Relaxed structures from a DFT study of N(CH3)2 adsorbed on Si-terminated tetragonal MoSi2(112) precovered with 15.7 Si per nm²

They can include metastable forms and reference structures, such as a clean host or a free molecule. Learned potentials proposed many of the starting structures, and made any amorphous part.

A slab (Mo32Si108), relaxed in rev-vdW-DF2 with the first 64 atoms held:
140
Lattice="12.8556 0 0 -0.0108 12.8556 0 0 0 25" pbc="T T F"
Si 0.033 0.033 6
Si 6.461 0.033 6
Si 3.244 3.247 6
Si 9.672 3.247 6
Si 0.028 6.461 6
Si 6.456 6.461 6
Si 3.239 9.675 6
Si 9.667 9.675 6
Si 4.03 0.817 6.673
Si 10.458 0.817 6.673
Si 0.814 4.031 6.673
Si 7.242 4.031 6.673
Si 4.025 7.245 6.673
Si 10.453 7.245 6.673
Si 0.808 10.459 6.673
Si 7.236 10.459 6.673
Mo 1.63 1.631 7.321
Mo 8.058 1.631 7.321
Mo 4.841 4.845 7.321
Mo 11.269 4.845 7.321
Mo 1.624 8.059 7.321
Mo 8.052 8.059 7.321
Mo 4.836 11.273 7.321
Mo 11.263 11.273 7.321
Si 5.657 2.445 7.968
Si 12.085 2.445 7.968
Si 2.44 5.659 7.968
Si 8.868 5.659 7.968
Si 5.652 8.873 7.968
Si 12.079 8.873 7.968
Si 2.435 12.087 7.968
Si 8.863 12.087 7.968
Si 0.015 0.015 8.641
Si 6.443 0.015 8.641
Si 3.226 3.229 8.641
Si 9.654 3.229 8.641
Si 0.01 6.443 8.641
Si 6.438 6.443 8.641
Si 3.221 9.657 8.641
Si 9.649 9.657 8.641
Mo 4.042 0.829 9.289
Mo 10.47 0.829 9.289
Mo 0.826 4.043 9.289
Mo 7.253 4.043 9.289
Mo 4.037 7.257 9.289
Mo 10.465 7.257 9.289
Mo 0.82 10.471 9.289
Mo 7.248 10.471 9.289
Si 1.642 1.643 9.937
Si 8.069 1.643 9.937
Si 4.853 4.857 9.937
Si 11.281 4.857 9.937
Si 1.636 8.071 9.937
Si 8.064 8.071 9.937
Si 4.847 11.285 9.937
Si 11.275 11.285 9.937
Si 5.639 2.427 10.609
Si 12.066 2.427 10.609
Si 2.422 5.641 10.609
Si 8.85 5.641 10.609
Si 5.633 8.855 10.609
Si 12.061 8.855 10.609
Si 2.417 12.069 10.609
Si 8.845 12.069 10.609
Mo 0.024 0.031 11.24
Mo 6.442 0.028 11.323
Mo 3.225 3.247 11.291
Mo 9.661 3.212 11.272
Mo 6.434 6.446 11.259
Mo 0.034 6.45 11.314
Mo 3.236 9.672 11.294
Mo 9.66 9.67 11.317
Si 4.034 0.833 11.909
Si 10.463 0.838 11.891
Si 7.245 4.029 11.895
Si 0.819 4.056 11.916
Si 4.038 7.243 11.904
Si 10.466 7.252 11.884
Si 7.257 10.45 11.897
Si 0.822 10.496 11.927
Si 4.86 4.831 12.531
Si 1.581 1.598 12.558
Si 8.049 1.625 12.643
Si 11.249 4.812 12.574
Si 8.046 8.044 12.573
Si 1.644 8.101 12.648
Si 4.795 11.272 12.565
Si 11.262 11.279 12.582
Mo 8.845 5.634 13.097
Mo 12.051 2.429 13.219
Mo 5.631 2.463 13.202
Mo 5.645 8.816 13.177
Mo 12.053 8.837 13.235
Mo 2.476 5.631 13.346
Mo 8.799 12.031 13.261
Mo 2.357 12.107 13.256
Si 3.247 3.229 13.827
Si 9.683 3.297 13.822
Si 6.543 6.474 13.834
Si 0.022 6.428 13.9
Si 9.745 9.664 13.925
Si 3.326 9.765 13.913
Si 6.287 0.189 13.972
Si 10.857 0.326 14.376
Si 0.418 0.459 14.446
Si 10.344 7.158 14.492
Si 6.767 10.691 14.455
Si 3.74 0.969 14.602
Si 7.484 4.057 14.603
Si 3.707 7.566 14.596
Si 0.205 10.849 14.605
Si 0.956 3.751 14.653
Si 4.654 5.253 15.068
Si 8.232 0.536 15.355
Si 0.328 8.481 15.503
Si 6.462 8.493 15.646
Si 3.331 11.389 15.622
Si 11.318 2.941 15.69
Si 1.7 6.421 15.743
Si 5.513 3.135 15.873
Si 11.558 5.37 15.894
Si 8.803 8.458 15.864
Si 9.122 11.069 15.94
Si 8.975 2.542 16.337
Si 5.477 12.321 16.263
Si 11.625 10.985 16.592
Si 0.108 1.262 16.697
Si 10.333 0.402 16.831
Si 1.96 2.727 16.788
Si 4.952 7.06 16.777
Si 1.672 10.183 16.787
Si 4.109 1.454 16.914
Si 2.884 8.089 16.94
Si 7.382 4.203 16.985
Si 6.95 10.544 16.954
Si 0.725 4.75 17.062
Si 10.28 7.115 17.159
Si 11.943 8.803 17.475
Si 12.083 12.642 18.391
Si 0.385 10.337 18.82

A slab (Mo32Si106), relaxed in rev-vdW-DF2 with the first 64 atoms held:
138
Lattice="12.8556 0 0 -0.0108 12.8556 0 0 0 25" pbc="T T F"
Si 0.033 0.033 6
Si 6.461 0.033 6
Si 3.244 3.247 6
Si 9.672 3.247 6
Si 0.028 6.461 6
Si 6.456 6.461 6
Si 3.239 9.675 6
Si 9.667 9.675 6
Si 4.03 0.817 6.673
Si 10.458 0.817 6.673
Si 0.814 4.031 6.673
Si 7.242 4.031 6.673
Si 4.025 7.245 6.673
Si 10.453 7.245 6.673
Si 0.808 10.459 6.673
Si 7.236 10.459 6.673
Mo 1.63 1.631 7.321
Mo 8.058 1.631 7.321
Mo 4.841 4.845 7.321
Mo 11.269 4.845 7.321
Mo 1.624 8.059 7.321
Mo 8.052 8.059 7.321
Mo 4.836 11.273 7.321
Mo 11.263 11.273 7.321
Si 5.657 2.445 7.968
Si 12.085 2.445 7.968
Si 2.44 5.659 7.968
Si 8.868 5.659 7.968
Si 5.652 8.873 7.968
Si 12.079 8.873 7.968
Si 2.435 12.087 7.968
Si 8.863 12.087 7.968
Si 0.015 0.015 8.641
Si 6.443 0.015 8.641
Si 3.226 3.229 8.641
Si 9.654 3.229 8.641
Si 0.01 6.443 8.641
Si 6.438 6.443 8.641
Si 3.221 9.657 8.641
Si 9.649 9.657 8.641
Mo 4.042 0.829 9.289
Mo 10.47 0.829 9.289
Mo 0.826 4.043 9.289
Mo 7.253 4.043 9.289
Mo 4.037 7.257 9.289
Mo 10.465 7.257 9.289
Mo 0.82 10.471 9.289
Mo 7.248 10.471 9.289
Si 1.642 1.643 9.937
Si 8.069 1.643 9.937
Si 4.853 4.857 9.937
Si 11.281 4.857 9.937
Si 1.636 8.071 9.937
Si 8.064 8.071 9.937
Si 4.847 11.285 9.937
Si 11.275 11.285 9.937
Si 5.639 2.427 10.609
Si 12.066 2.427 10.609
Si 2.422 5.641 10.609
Si 8.85 5.641 10.609
Si 5.633 8.855 10.609
Si 12.061 8.855 10.609
Si 2.417 12.069 10.609
Si 8.845 12.069 10.609
Mo 0.023 0.029 11.244
Mo 6.439 0.027 11.262
Mo 9.661 3.236 11.289
Mo 3.24 3.256 11.262
Mo 6.468 6.431 11.299
Mo 0.016 6.46 11.268
Mo 3.226 9.668 11.297
Mo 9.657 9.654 11.358
Si 0.821 3.994 11.841
Si 10.457 0.818 11.913
Si 4.003 0.854 11.904
Si 7.262 4.021 11.874
Si 4.027 7.264 11.867
Si 10.47 7.269 11.927
Si 0.841 10.476 11.91
Si 7.222 10.463 11.892
Si 8.038 1.585 12.531
Si 1.64 8.062 12.544
Si 8.027 8.064 12.542
Si 4.798 4.802 12.605
Si 11.287 4.831 12.633
Si 4.805 11.249 12.648
Si 11.281 11.256 12.625
Si 1.687 1.697 12.699
Mo 2.42 5.635 13.147
Mo 12.04 2.394 13.246
Mo 5.582 8.827 13.19
Mo 2.38 12.121 13.242
Mo 8.79 12.056 13.198
Mo 5.691 2.382 13.262
Mo 8.889 5.62 13.314
Mo 12.143 8.858 13.35
Si 0.036 0.082 13.742
Si 9.586 3.182 13.813
Si 0.083 6.529 13.8
Si 6.455 12.83 13.789
Si 6.59 6.628 13.909
Si 3.015 3.329 13.972
Si 9.454 9.749 14.042
Si 3.245 9.746 14.05
Si 0.568 4.308 14.367
Si 4.165 7.023 14.432
Si 6.823 4.338 14.466
Si 4.251 0.416 14.633
Si 10.664 7.026 14.643
Si 6.982 10.48 14.558
Si 0.522 10.696 14.562
Si 10.645 0.124 14.723
Si 7.586 2.11 15.061
Si 1.403 8.394 15.21
Si 8.359 7.797 15.32
Si 4.584 2.951 15.602
Si 1.956 0.552 15.737
Si 0.397 2.425 15.733
Si 11.053 9.653 15.73
Si 10.902 2.522 15.779
Si 9.604 4.699 15.804
Si 2.174 6.169 15.753
Si 8.296 12.822 15.768
Si 5.502 8.732 16.028
Si 3.732 10.258 16.435
Si 5.59 4.94 16.465
Si 11.469 5.901 16.619
Si 11.355 11.808 16.748
Si 5.053 12.146 16.682
Si 0.794 11.618 16.753
Si 7.622 3.837 16.864
Si 0.661 4.63 16.93
Si 7.139 11.039 16.916
Si 4.226 6.843 16.959
Si 3.825 1.259 17.101
Si 10.178 7.864 17.062
Si 9.966 0.838 17.231
Si 1.709 9.568 17.378

A slab (Mo32Si106), relaxed in rev-vdW-DF2 with the first 64 atoms held:
138
Lattice="12.8556 0 0 -0.0108 12.8556 0 0 0 25" pbc="T T F"
Si 0.033 0.033 6
Si 6.461 0.033 6
Si 3.244 3.247 6
Si 9.672 3.247 6
Si 0.028 6.461 6
Si 6.456 6.461 6
Si 3.239 9.675 6
Si 9.667 9.675 6
Si 4.03 0.817 6.673
Si 10.458 0.817 6.673
Si 0.814 4.031 6.673
Si 7.242 4.031 6.673
Si 4.025 7.245 6.673
Si 10.453 7.245 6.673
Si 0.808 10.459 6.673
Si 7.236 10.459 6.673
Mo 1.63 1.631 7.321
Mo 8.058 1.631 7.321
Mo 4.841 4.845 7.321
Mo 11.269 4.845 7.321
Mo 1.624 8.059 7.321
Mo 8.052 8.059 7.321
Mo 4.836 11.273 7.321
Mo 11.263 11.273 7.321
Si 5.657 2.445 7.968
Si 12.085 2.445 7.968
Si 2.44 5.659 7.968
Si 8.868 5.659 7.968
Si 5.652 8.873 7.968
Si 12.079 8.873 7.968
Si 2.435 12.087 7.968
Si 8.863 12.087 7.968
Si 0.015 0.015 8.641
Si 6.443 0.015 8.641
Si 3.226 3.229 8.641
Si 9.654 3.229 8.641
Si 0.01 6.443 8.641
Si 6.438 6.443 8.641
Si 3.221 9.657 8.641
Si 9.649 9.657 8.641
Mo 4.042 0.829 9.289
Mo 10.47 0.829 9.289
Mo 0.826 4.043 9.289
Mo 7.253 4.043 9.289
Mo 4.037 7.257 9.289
Mo 10.465 7.257 9.289
Mo 0.82 10.471 9.289
Mo 7.248 10.471 9.289
Si 1.642 1.643 9.937
Si 8.069 1.643 9.937
Si 4.853 4.857 9.937
Si 11.281 4.857 9.937
Si 1.636 8.071 9.937
Si 8.064 8.071 9.937
Si 4.847 11.285 9.937
Si 11.275 11.285 9.937
Si 5.639 2.427 10.609
Si 12.066 2.427 10.609
Si 2.422 5.641 10.609
Si 8.85 5.641 10.609
Si 5.633 8.855 10.609
Si 12.061 8.855 10.609
Si 2.417 12.069 10.609
Si 8.845 12.069 10.609
Mo 6.457 6.44 11.223
Mo 0.044 0.03 11.292
Mo 6.432 0.017 11.296
Mo 3.237 3.244 11.283
Mo 9.664 3.238 11.281
Mo 0 6.456 11.304
Mo 3.226 9.671 11.3
Mo 9.659 9.665 11.325
Si 7.269 4.047 11.845
Si 4.032 0.829 11.893
Si 10.456 0.834 11.932
Si 0.814 4.013 11.859
Si 4.055 7.24 11.874
Si 10.466 7.263 11.901
Si 0.839 10.476 11.931
Si 7.244 10.452 11.873
Si 1.622 8.03 12.529
Si 8.001 7.981 12.517
Si 8.026 1.612 12.573
Si 4.804 4.844 12.564
Si 11.255 4.82 12.623
Si 4.838 11.226 12.626
Si 11.258 11.292 12.632
Si 1.661 1.66 12.656
Mo 5.659 2.446 13.21
Mo 2.389 5.627 13.154
Mo 8.881 5.65 13.246
Mo 5.658 8.757 13.202
Mo 8.762 12.069 13.212
Mo 12.064 2.41 13.26
Mo 12.097 8.898 13.312
Mo 2.45 12.094 13.354
Si 0.044 0.077 13.836
Si 9.551 3.219 13.812
Si 6.377 0.068 13.913
Si 12.811 6.539 13.9
Si 3.305 9.537 13.854
Si 3.123 3.33 13.972
Si 9.586 9.763 13.952
Si 6.772 4.622 14.239
Si 0.662 4.251 14.403
Si 4.458 6.756 14.382
Si 3.991 0.94 14.496
Si 7.14 10.4 14.452
Si 10.324 7.32 14.555
Si 0.424 10.702 14.714
Si 10.573 0.125 14.797
Si 7.203 7.159 14.778
Si 7.418 2.312 15.105
Si 1.367 8.389 15.067
Si 8.115 0 15.738
Si 4.729 3.248 15.681
Si 9.616 4.77 15.711
Si 2.21 6.218 15.704
Si 5.092 9.136 15.749
Si 3.362 10.993 15.742
Si 0.369 2.412 15.824
Si 10.847 2.529 15.754
Si 1.897 0.506 15.864
Si 10.993 9.828 15.889
Si 8.607 8.743 16.107
Si 11.744 5.8 16.167
Si 5.339 12.3 16.204
Si 5.862 5.544 16.277
Si 7.015 10.635 16.841
Si 7.61 3.996 16.892
Si 4.146 7.115 16.877
Si 0.491 11.735 16.898
Si 11.046 11.937 16.949
Si 4.01 1.284 16.952
Si 0.792 4.619 16.994
Si 10.608 7.784 17.046
Si 1.764 9.781 17.091
Si 9.668 1.011 17.26

A slab (Mo32Si106), relaxed in rev-vdW-DF2 with the first 64 atoms held:
138
Lattice="12.8556 0 0 -0.0108 12.8556 0 0 0 25" pbc="T T F"
Si 0.033 0.033 6
Si 6.461 0.033 6
Si 3.244 3.247 6
Si 9.672 3.247 6
Si 0.028 6.461 6
Si 6.456 6.461 6
Si 3.239 9.675 6
Si 9.667 9.675 6
Si 4.03 0.817 6.673
Si 10.458 0.817 6.673
Si 0.814 4.031 6.673
Si 7.242 4.031 6.673
Si 4.025 7.245 6.673
Si 10.453 7.245 6.673
Si 0.808 10.459 6.673
Si 7.236 10.459 6.673
Mo 1.63 1.631 7.321
Mo 8.058 1.631 7.321
Mo 4.841 4.845 7.321
Mo 11.269 4.845 7.321
Mo 1.624 8.059 7.321
Mo 8.052 8.059 7.321
Mo 4.836 11.273 7.321
Mo 11.263 11.273 7.321
Si 5.657 2.445 7.968
Si 12.085 2.445 7.968
Si 2.44 5.659 7.968
Si 8.868 5.659 7.968
Si 5.652 8.873 7.968
Si 12.079 8.873 7.968
Si 2.435 12.087 7.968
Si 8.863 12.087 7.968
Si 0.015 0.015 8.641
Si 6.443 0.015 8.641
Si 3.226 3.229 8.641
Si 9.654 3.229 8.641
Si 0.01 6.443 8.641
Si 6.438 6.443 8.641
Si 3.221 9.657 8.641
Si 9.649 9.657 8.641
Mo 4.042 0.829 9.289
Mo 10.47 0.829 9.289
Mo 0.826 4.043 9.289
Mo 7.253 4.043 9.289
Mo 4.037 7.257 9.289
Mo 10.465 7.257 9.289
Mo 0.82 10.471 9.289
Mo 7.248 10.471 9.289
Si 1.642 1.643 9.937
Si 8.069 1.643 9.937
Si 4.853 4.857 9.937
Si 11.281 4.857 9.937
Si 1.636 8.071 9.937
Si 8.064 8.071 9.937
Si 4.847 11.285 9.937
Si 11.275 11.285 9.937
Si 5.639 2.427 10.609
Si 12.066 2.427 10.609
Si 2.422 5.641 10.609
Si 8.85 5.641 10.609
Si 5.633 8.855 10.609
Si 12.061 8.855 10.609
Si 2.417 12.069 10.609
Si 8.845 12.069 10.609
Mo 0.024 0.031 11.247
Mo 6.429 0.037 11.291
Mo 9.66 3.217 11.27
Mo 3.251 3.264 11.259
Mo 0.027 6.437 11.333
Mo 6.459 6.446 11.283
Mo 3.23 9.676 11.271
Mo 9.661 9.658 11.307
Si 10.458 0.812 11.925
Si 4.006 0.853 11.9
Si 0.83 4.006 11.858
Si 7.248 4.027 11.903
Si 10.478 7.234 11.913
Si 4.037 7.295 11.908
Si 7.236 10.448 11.915
Si 0.833 10.478 11.883
Si 8.051 1.578 12.543
Si 1.629 8.078 12.454
Si 11.258 4.804 12.577
Si 4.821 4.852 12.621
Si 8.076 8.039 12.569
Si 4.812 11.235 12.634
Si 11.258 11.251 12.617
Si 1.655 1.662 12.652
Mo 12.09 2.406 13.195
Mo 8.894 5.545 13.216
Mo 5.629 8.86 13.246
Mo 12.09 8.867 13.229
Mo 8.785 12.03 13.229
Mo 2.367 12.114 13.211
Mo 5.631 2.448 13.333
Mo 2.379 5.669 13.256
Si 0.004 0.037 13.748
Si 6.458 0.008 13.819
Si 3.147 3.232 13.846
Si 9.624 3.162 13.793
Si 6.591 6.575 13.91
Si 12.766 6.568 13.98
Si 9.572 9.731 13.973
Si 3.263 9.826 14.06
Si 0.578 4.245 14.409
Si 4.247 6.893 14.49
Si 10.072 7.39 14.542
Si 0.596 10.574 14.498
Si 4.22 0.404 14.596
Si 6.888 4.346 14.618
Si 7.065 10.478 14.643
Si 10.64 12.834 14.824
Si 1.522 8.156 14.881
Si 7.685 2.117 15.035
Si 7.361 8.229 15.541
Si 0.414 2.199 15.623
Si 9.821 4.851 15.626
Si 1.924 0.316 15.707
Si 10.94 2.436 15.692
Si 4.636 3.017 15.791
Si 2.887 4.929 15.776
Si 11.131 9.544 15.766
Si 8.276 12.825 15.783
Si 12.005 5.772 16.196
Si 5.131 8.447 16.25
Si 3.669 10.229 16.442
Si 0.698 11.371 16.724
Si 5.062 12.071 16.697
Si 6.014 4.688 16.8
Si 8.128 3.687 16.946
Si 0.879 4.2 16.943
Si 10.471 7.561 16.945
Si 11.245 11.668 16.892
Si 3.773 1.148 17.024
Si 7.184 11.107 17.005
Si 4.362 6.378 17.069
Si 9.969 0.861 17.223
Si 1.661 9.256 17.227

A slab (Mo32Si106), relaxed in rev-vdW-DF2 with the first 64 atoms held:
138
Lattice="12.8556 0 0 -0.0108 12.8556 0 0 0 25" pbc="T T F"
Si 0.033 0.033 6
Si 6.461 0.033 6
Si 3.244 3.247 6
Si 9.672 3.247 6
Si 0.028 6.461 6
Si 6.456 6.461 6
Si 3.239 9.675 6
Si 9.667 9.675 6
Si 4.03 0.817 6.673
Si 10.458 0.817 6.673
Si 0.814 4.031 6.673
Si 7.242 4.031 6.673
Si 4.025 7.245 6.673
Si 10.453 7.245 6.673
Si 0.808 10.459 6.673
Si 7.236 10.459 6.673
Mo 1.63 1.631 7.321
Mo 8.058 1.631 7.321
Mo 4.841 4.845 7.321
Mo 11.269 4.845 7.321
Mo 1.624 8.059 7.321
Mo 8.052 8.059 7.321
Mo 4.836 11.273 7.321
Mo 11.263 11.273 7.321
Si 5.657 2.445 7.968
Si 12.085 2.445 7.968
Si 2.44 5.659 7.968
Si 8.868 5.659 7.968
Si 5.652 8.873 7.968
Si 12.079 8.873 7.968
Si 2.435 12.087 7.968
Si 8.863 12.087 7.968
Si 0.015 0.015 8.641
Si 6.443 0.015 8.641
Si 3.226 3.229 8.641
Si 9.654 3.229 8.641
Si 0.01 6.443 8.641
Si 6.438 6.443 8.641
Si 3.221 9.657 8.641
Si 9.649 9.657 8.641
Mo 4.042 0.829 9.289
Mo 10.47 0.829 9.289
Mo 0.826 4.043 9.289
Mo 7.253 4.043 9.289
Mo 4.037 7.257 9.289
Mo 10.465 7.257 9.289
Mo 0.82 10.471 9.289
Mo 7.248 10.471 9.289
Si 1.642 1.643 9.937
Si 8.069 1.643 9.937
Si 4.853 4.857 9.937
Si 11.281 4.857 9.937
Si 1.636 8.071 9.937
Si 8.064 8.071 9.937
Si 4.847 11.285 9.937
Si 11.275 11.285 9.937
Si 5.639 2.427 10.609
Si 12.066 2.427 10.609
Si 2.422 5.641 10.609
Si 8.85 5.641 10.609
Si 5.633 8.855 10.609
Si 12.061 8.855 10.609
Si 2.417 12.069 10.609
Si 8.845 12.069 10.609
Mo 0.008 0.033 11.295
Mo 6.453 0.005 11.297
Mo 3.24 3.244 11.294
Mo 9.668 3.223 11.291
Mo 6.458 6.447 11.284
Mo 0.011 6.46 11.282
Mo 3.243 9.664 11.278
Mo 9.672 9.671 11.269
Si 4.043 0.826 11.897
Si 10.454 0.825 11.885
Si 0.827 4.037 11.913
Si 7.257 4.028 11.853
Si 4.037 7.257 11.883
Si 10.473 7.258 11.894
Si 7.233 10.441 11.871
Si 0.834 10.474 11.91
Si 1.654 1.607 12.534
Si 8.05 1.579 12.548
Si 4.829 4.846 12.575
Si 11.24 4.857 12.614
Si 8.048 8.047 12.606
Si 11.261 11.251 12.588
Si 1.672 8.117 12.66
Si 4.832 11.208 12.65
Mo 5.69 2.384 13.247
Mo 8.84 5.605 13.219
Mo 2.397 5.678 13.207
Mo 8.803 12.03 13.2
Mo 2.431 12.085 13.151
Mo 12.072 2.37 13.304
Mo 5.614 8.756 13.286
Mo 12.075 8.882 13.298
Si 0.05 6.547 13.794
Si 9.613 3.204 13.862
Si 3.185 3.35 13.879
Si 9.689 9.715 13.875
Si 0.129 12.813 13.908
Si 6.507 12.784 13.871
Si 3.387 9.782 14.086
Si 6.919 4.328 14.346
Si 6.821 6.765 14.44
Si 10.664 0.373 14.477
Si 4.301 0.475 14.526
Si 4.206 6.943 14.456
Si 7.408 10.12 14.487
Si 0.117 4.373 14.614
Si 10.095 7.324 14.575
Si 1.099 10.232 14.551
Si 1.284 2.179 14.976
Si 7.635 2.143 15.15
Si 4.699 3.116 15.64
Si 2.17 0.11 15.734
Si 9.518 4.939 15.695
Si 2.121 6.502 15.744
Si 11.29 9.887 15.707
Si 8.528 0.017 15.766
Si 11.125 2.867 15.811
Si 12.742 7.898 15.88
Si 5.481 8.701 16.102
Si 5.738 5.299 16.242
Si 12.193 12.045 16.213
Si 3.903 10.425 16.371
Si 1.801 4.193 16.474
Si 5.423 12.201 16.578
Si 9.591 8.465 16.655
Si 7.622 3.966 16.841
Si 7.539 9.673 16.801
Si 10.56 0.806 16.933
Si 4.031 1.199 16.929
Si 11 6.481 16.864
Si 1.504 10.939 16.897
Si 4.191 6.946 17.046
Si 12.397 4.466 17.059
Si 7.494 11.886 17.708

A slab (C2H6Mo32NSi106), relaxed in rev-vdW-DF2 with the first 64 atoms held:
147
Lattice="12.8556 0 0 -0.0108 12.8556 0 0 0 27.5" pbc="T T F"
Si 0.033 0.033 6
Si 6.461 0.033 6
Si 3.244 3.247 6
Si 9.672 3.247 6
Si 0.028 6.461 6
Si 6.456 6.461 6
Si 3.239 9.675 6
Si 9.667 9.675 6
Si 4.03 0.817 6.673
Si 10.458 0.817 6.673
Si 0.814 4.031 6.673
Si 7.242 4.031 6.673
Si 4.025 7.245 6.673
Si 10.453 7.245 6.673
Si 0.808 10.459 6.673
Si 7.236 10.459 6.673
Mo 1.63 1.631 7.321
Mo 8.058 1.631 7.321
Mo 4.841 4.845 7.321
Mo 11.269 4.845 7.321
Mo 1.624 8.059 7.321
Mo 8.052 8.059 7.321
Mo 4.836 11.273 7.321
Mo 11.263 11.273 7.321
Si 5.657 2.445 7.968
Si 12.085 2.445 7.968
Si 2.44 5.659 7.968
Si 8.868 5.659 7.968
Si 5.652 8.873 7.968
Si 12.079 8.873 7.968
Si 2.435 12.087 7.968
Si 8.863 12.087 7.968
Si 0.015 0.015 8.641
Si 6.443 0.015 8.641
Si 3.226 3.229 8.641
Si 9.654 3.229 8.641
Si 0.01 6.443 8.641
Si 6.438 6.443 8.641
Si 3.221 9.657 8.641
Si 9.649 9.657 8.641
Mo 4.042 0.829 9.289
Mo 10.47 0.829 9.289
Mo 0.826 4.043 9.289
Mo 7.253 4.043 9.289
Mo 4.037 7.257 9.289
Mo 10.465 7.257 9.289
Mo 0.82 10.471 9.289
Mo 7.248 10.471 9.289
Si 1.642 1.643 9.937
Si 8.069 1.643 9.937
Si 4.853 4.857 9.937
Si 11.281 4.857 9.937
Si 1.636 8.071 9.937
Si 8.064 8.071 9.937
Si 4.847 11.285 9.937
Si 11.275 11.285 9.937
Si 5.639 2.427 10.609
Si 12.066 2.427 10.609
Si 2.422 5.641 10.609
Si 8.85 5.641 10.609
Si 5.633 8.855 10.609
Si 12.061 8.855 10.609
Si 2.417 12.069 10.609
Si 8.845 12.069 10.609
Mo 0.033 0.02 11.226
Mo 6.45 6.438 11.25
Mo 6.441 0.032 11.277
Mo 3.216 3.235 11.291
Mo 9.668 3.241 11.279
Mo 0.017 6.448 11.292
Mo 3.229 9.665 11.281
Mo 9.662 9.666 11.355
Si 7.312 3.997 11.817
Si 4.063 0.832 11.923
Si 10.469 0.825 11.903
Si 0.81 4.01 11.886
Si 4.03 7.282 11.89
Si 10.479 7.281 11.934
Si 7.25 10.462 11.884
Si 0.832 10.517 11.962
Si 1.584 1.583 12.51
Si 4.697 4.881 12.465
Si 1.608 8.041 12.549
Si 8.017 8.006 12.541
Si 8.045 1.62 12.562
Si 4.857 11.244 12.615
Si 11.283 11.278 12.613
Si 11.286 4.815 12.688
Mo 5.646 2.5 13.188
Mo 2.374 5.633 13.229
Mo 5.657 8.779 13.2
Mo 8.742 12.096 13.224
Mo 12.04 2.334 13.253
Mo 8.886 5.682 13.264
Mo 2.497 12.073 13.26
Mo 12.112 8.863 13.38
Si 3.27 9.622 13.846
Si 6.348 0.127 13.89
Si 3.226 3.34 13.931
Si 9.615 3.272 13.853
Si 6.543 5 13.899
Si 0.036 6.408 13.852
Si 9.601 9.801 14.035
Si 10.951 0.184 14.371
Si 4.487 6.745 14.353
Si 3.701 1.075 14.538
Si 0.627 4.018 14.473
Si 7.067 10.496 14.466
Si 0.757 0.668 14.627
Si 10.63 7.033 14.554
Si 0.418 11.046 14.616
Si 7.336 7.304 14.844
Si 7.496 2.499 15.018
Si 1.333 8.659 15.092
Si 8.249 0.358 15.597
Si 3.526 11.285 15.631
Si 5.189 3.368 15.686
Si 2.064 6.488 15.739
Si 4.932 9.132 15.697
Si 9.436 4.779 15.846
Si 10.97 2.702 15.857
Si 11.145 9.865 15.885
Si 8.595 8.866 16.184
Si 5.691 12.389 16.211
Si 5.988 5.677 16.282
Si 11.065 12.187 16.605
Si 0.279 3.422 16.716
Si 1.7 1.449 16.807
Si 10.988 6.414 16.8
Si 4.136 7.118 16.812
Si 4.191 1.438 16.87
Si 6.708 10.28 16.855
Si 1.693 10.384 16.882
Si 7.491 3.9 17.12
Si 0.471 12.333 17.085
Si 9.702 1.13 17.33
Si 0.379 5.68 17.355
Si 10.358 8.522 17.749
H 0.077 8.054 18.88
N 0.835 6.081 18.976
H 1.729 4.204 19.343
C 0.763 7.443 19.487
H 1.753 7.939 19.478
C 1.729 5.227 19.746
H 2.771 5.602 19.735
H 0.387 7.444 20.526
H 1.395 5.18 20.798
